Relaxed surfaces of TiRu (Pm-3m)

Miller indices refer to the conventional cell with roughly a = 3.1 Å. A slab's termination, or an adsorbate's site, needn't be the most stable one. Unless it was free, the lattice is the bulk crystal's, which may come from another functional.

A (110) slab (7 Ru and 7 Ti atoms), relaxed in r2SCAN:
14
Lattice="3.0663 0 0 0 4.3364 0 0 0 27.7093" pbc="T T F"
Ti 0 0 7.348
Ru 1.533 2.168 7.501
Ru 1.533 0 9.535
Ti 0 2.168 9.494
Ti 0 0 11.685
Ru 1.533 2.168 11.7
Ru 1.533 0 13.855
Ti 0 2.168 13.855
Ti 0 0 16.024
Ru 1.533 2.168 16.009
Ru 1.533 0 18.175
Ti 0 2.168 18.215
Ru 1.533 2.168 20.208
Ti 0 0 20.362

A (211) slab (12 Ru and 12 Ti atoms), relaxed in r2SCAN:
24
Lattice="4.3364 0 0 0 5.311 0 0 0 28.47" pbc="T T F"
Ti 0 5.233 7.457
Ru 0 2.721 7.584
Ti 2.168 3.49 8.533
Ru 2.168 0.781 8.606
Ti 0 1.793 9.831
Ru 0 4.446 9.877
Ti 2.168 0.002 11.081
Ru 2.168 2.664 11.109
Ru 0 0.887 12.367
Ti 0 3.545 12.37
Ti 2.168 1.761 13.603
Ru 2.168 4.425 13.611
Ti 0 0.009 14.867
Ru 0 2.657 14.859
Ru 2.168 0.883 16.103
Ti 2.168 3.536 16.1
Ti 0 1.768 17.389
Ru 0 4.418 17.361
Ru 2.168 2.635 18.593
Ti 2.168 5.288 18.639
Ru 0 0.989 19.864
Ti 0 3.591 19.937
Ru 2.168 4.36 20.886
Ti 2.168 1.848 21.013

A (100) slab (10 Ru and 10 Ti atoms), relaxed in r2SCAN:
20
Lattice="4.3364 0 0 0 4.3364 0 0 0 30.0316" pbc="T T F"
Ru 2.168 0 7.622
Ti 0 0 8.856
Ti 2.168 2.168 8.856
Ru 0 2.168 10.383
Ru 2.168 0 10.452
Ti 0 0 11.948
Ti 2.168 2.168 11.948
Ru 2.168 0 13.488
Ru 0 2.168 13.475
Ti 0 0 15.016
Ti 2.168 2.168 15.016
Ru 0 2.168 16.543
Ru 2.168 0 16.556
Ti 0 0 18.084
Ti 2.168 2.168 18.084
Ru 2.168 0 19.648
Ru 0 2.168 19.579
Ti 0 0 21.175
Ti 2.168 2.168 21.175
Ru 0 2.168 22.41

A (210) slab (22 Ru and 22 Ti atoms), relaxed in r2SCAN:
44
Lattice="6.1326 0 0 0 6.8565 0 0 0 29.7843" pbc="T T F"
Ru 1.533 6.265 7.624
Ti 0.049 1.386 8.104
Ti 3.017 1.386 8.104
Ru 1.533 3.289 8.788
Ru 4.599 3.313 8.831
Ti 3.074 5.452 9.331
Ti 6.125 5.452 9.331
Ru 4.599 0.633 10.091
Ru 1.533 0.673 10.142
Ti 3.073 2.751 10.768
Ti 6.126 2.751 10.768
Ru 1.533 4.807 11.456
Ru 4.599 4.807 11.48
Ti 3.067 6.848 12.142
Ti 6.132 6.848 12.142
Ru 1.533 2.055 12.849
Ru 4.599 2.053 12.847
Ti 3.068 4.113 13.516
Ti 6.131 4.113 13.516
Ru 1.533 6.166 14.204
Ru 4.599 6.17 14.212
Ti 0 1.371 14.892
Ti 3.066 1.371 14.892
Ru 1.533 3.429 15.572
Ru 4.599 3.433 15.58
Ti 0.002 5.486 16.268
Ti 3.064 5.486 16.268
Ru 1.533 0.689 16.937
Ru 4.599 0.687 16.935
Ti 0.001 2.751 17.642
Ti 3.065 2.751 17.642
Ru 1.533 4.792 18.304
Ru 4.599 4.793 18.329
Ti 0.007 6.848 19.017
Ti 3.059 6.848 19.017
Ru 4.599 2.07 19.642
Ru 1.533 2.11 19.693
Ti 0.008 4.147 20.453
Ti 3.059 4.147 20.453
Ru 1.533 6.286 20.953
Ru 4.599 6.31 20.996
Ti 3.116 1.357 21.68
Ti 6.083 1.357 21.68
Ru 4.599 3.334 22.16

A (111) slab (18 Ru and 18 Ti atoms), relaxed in r2SCAN:
36
Lattice="4.3364 0 0 0 7.5109 0 0 0 30.633" pbc="T T F"
Ru 0 7.452 7.693
Ti 0 2.561 8.319
Ti 2.168 6.225 8.296
Ru 2.168 1.308 9.154
Ru 0 4.941 9.195
Ti 2.168 3.751 9.903
Ti 0 7.501 9.993
Ru 0 2.496 10.892
Ru 2.168 6.263 10.897
Ti 2.168 1.256 11.757
Ti 0 4.999 11.765
Ru 0 0.001 12.688
Ru 2.168 3.753 12.657
Ti 2.168 6.259 13.548
Ti 0 2.5 13.551
Ru 2.168 1.254 14.439
Ru 0 5.001 14.435
Ti 0 0 15.317
Ti 2.168 3.755 15.317
Ru 0 2.51 16.198
Ru 2.168 6.256 16.194
Ti 2.168 1.252 17.085
Ti 0 5.011 17.082
Ru 0 7.51 17.945
Ru 2.168 3.758 17.976
Ti 0 2.512 18.868
Ti 2.168 6.255 18.876
Ru 2.168 1.247 19.736
Ru 0 5.015 19.741
Ti 0 0.01 20.64
Ti 2.168 3.76 20.73
Ru 0 2.569 21.438
Ru 2.168 6.203 21.479
Ti 2.168 1.286 22.337
Ti 0 4.95 22.314
Ru 0 0.059 22.94

A (221) slab (30 Ru and 30 Ti atoms), relaxed in r2SCAN:
60
Lattice="4.3364 0 0 0 13.0093 0 0 0 30.0316" pbc="T T F"
Ru 0 0.836 7.599
Ti 2.168 2.21 7.979
Ti 0 8.664 8.023
Ru 0 3.655 8.545
Ru 2.168 10.071 8.524
Ti 2.168 5.108 8.829
Ti 0 11.625 8.867
Ru 2.168 -0.001 9.414
Ru 0 6.562 9.445
Ti 2.168 7.918 9.843
Ti 0 1.467 9.897
Ru 2.168 2.903 10.438
Ru 0 9.388 10.421
Ti 0 4.35 10.906
Ti 2.168 10.82 10.885
Ru 2.168 5.757 11.44
Ru 0 12.276 11.433
Ti 2.168 0.713 11.936
Ti 0 7.222 11.939
Ru 0 2.171 12.486
Ru 2.168 8.669 12.457
Ti 2.168 3.615 12.984
Ti 0 10.116 12.971
Ru 0 5.062 13.5
Ru 2.168 11.565 13.481
Ti 0 0.003 13.994
Ti 2.168 6.508 13.993
Ru 2.168 1.444 14.515
Ru 0 7.953 14.502
Ti 0 2.89 15.022
Ti 2.168 9.396 15.01
Ru 2.168 4.333 15.529
Ru 0 10.843 15.516
Ti 0 5.779 16.039
Ti 2.168 12.284 16.038
Ru 2.168 7.225 16.532
Ru 0 0.721 16.55
Ti 0 8.672 17.048
Ti 2.168 2.171 17.06
Ru 2.168 10.115 17.546
Ru 0 3.617 17.574
Ti 2.168 5.065 18.092
Ti 0 11.574 18.096
Ru 2.168 0.011 18.598
Ru 0 6.529 18.591
Ti 0 1.466 19.147
Ti 2.168 7.937 19.125
Ru 2.168 2.898 19.611
Ru 0 9.383 19.593
Ti 2.168 10.82 20.134
Ti 0 4.368 20.189
Ru 2.168 5.724 20.586
Ru 0 12.287 20.617
Ti 2.168 0.662 21.164
Ti 0 7.178 21.203
Ru 0 2.216 21.507
Ru 2.168 8.632 21.486
Ti 2.168 3.622 22.008
Ti 0 10.076 22.052
Ru 2.168 11.45 22.432

A (310) slab (15 Ru and 15 Ti atoms), relaxed in r2SCAN:
30
Lattice="3.0663 0 0 0 9.6965 0 0 0 28.2751" pbc="T T F"
Ti 0 0.157 7.471
Ru 1.533 4.862 7.578
Ru 1.533 1.809 8.343
Ti 0 6.696 8.275
Ti 0 3.85 9.245
Ru 1.533 8.702 9.248
Ti 0 0.973 10.284
Ru 1.533 5.823 10.262
Ru 1.533 2.915 11.248
Ti 0 7.752 11.206
Ti 0 4.845 12.194
Ru 1.533 9.691 12.207
Ti 0 1.941 13.177
Ru 1.533 6.788 13.156
Ru 1.533 3.879 14.138
Ti 0 8.727 14.138
Ru 1.533 0.969 15.119
Ti 0 5.816 15.098
Ti 0 2.912 16.081
Ru 1.533 7.763 16.068
Ru 1.533 4.842 17.027
Ti 0 0.005 17.069
Ru 1.533 1.934 18.013
Ti 0 6.784 17.991
Ti 0 3.907 19.03
Ru 1.533 8.752 19.028
Ru 1.533 5.949 19.933
Ti 0 1.061 20
Ru 1.533 2.895 20.697
Ti 0 7.601 20.804
